Relaxed crystal structures

MgTiNi2Sb2 (I-42d), relaxed in r2SCAN:
{"group": "I-42d", "cell": {"a": 5.952, "c": 11.931}, "sites": [["Mg", "4a", 0, 0, 0], ["Ti", "4b", 0, 0, 0.5], ["Ni", "8d", 0.2687, 0.25, 0.125], ["Sb", "8c", 0, 0, 0.2468]]}

Mg2VNi3Sb3 (Imm2), relaxed in r2SCAN:
{"group": "Imm2", "cell": {"a": 4.2, "b": 12.602, "c": 5.944}, "sites": [["V", "2a", 0, 0, 0], ["Mg", "4d", 0, 0.3338, -0.0082], ["Ni", "2b", 0, 0.5, 0.271], ["Ni", "4d", 0, 0.1553, 0.2298], ["Sb", "2a", 0, 0, 0.5048], ["Sb", "4d", 0, 0.3306, 0.4895]]}

LiNbNi2Sb2 (I-42d), relaxed in r2SCAN:
{"group": "I-42d", "cell": {"a": 5.934, "c": 11.808}, "sites": [["Li", "4a", 0, 0, 0], ["Nb", "4b", 0, 0, 0.5], ["Ni", "8d", 0.2741, 0.25, 0.125], ["Sb", "8c", 0, 0, 0.2408]]}

LiTaNi2Sb2 (I-42d), relaxed in r2SCAN:
{"group": "I-42d", "cell": {"a": 5.927, "c": 11.802}, "sites": [["Li", "4a", 0, 0, 0], ["Ta", "4b", 0, 0, 0.5], ["Ni", "8d", 0.2747, 0.25, 0.125], ["Sb", "8c", 0, 0, 0.2409]]}

Ti2FeNiSb2 (I-42d), relaxed in r2SCAN:
{"group": "I-42d", "cell": {"a": 5.883, "c": 11.744}, "sites": [["Fe", "4a", 0, 0, 0], ["Ni", "4b", 0, 0, 0.5], ["Ti", "8d", 0.2395, 0.25, 0.125], ["Sb", "8d", 0.7498, 0.25, 0.125]]}

NaNbNi2Sb2 (I-42d), relaxed in r2SCAN:
{"group": "I-42d", "cell": {"a": 6.037, "c": 12.097}, "sites": [["Na", "4a", 0, 0, 0], ["Nb", "4b", 0, 0, 0.5], ["Ni", "8d", 0.2833, 0.25, 0.125], ["Sb", "8c", 0, 0, 0.2446]]}

NaTaNi2Sb2 (I-42d), relaxed in r2SCAN:
{"group": "I-42d", "cell": {"a": 6.03, "c": 12.084}, "sites": [["Na", "4a", 0, 0, 0], ["Ta", "4b", 0, 0, 0.5], ["Ni", "8d", 0.2841, 0.25, 0.125], ["Sb", "8c", 0, 0, 0.2447]]}
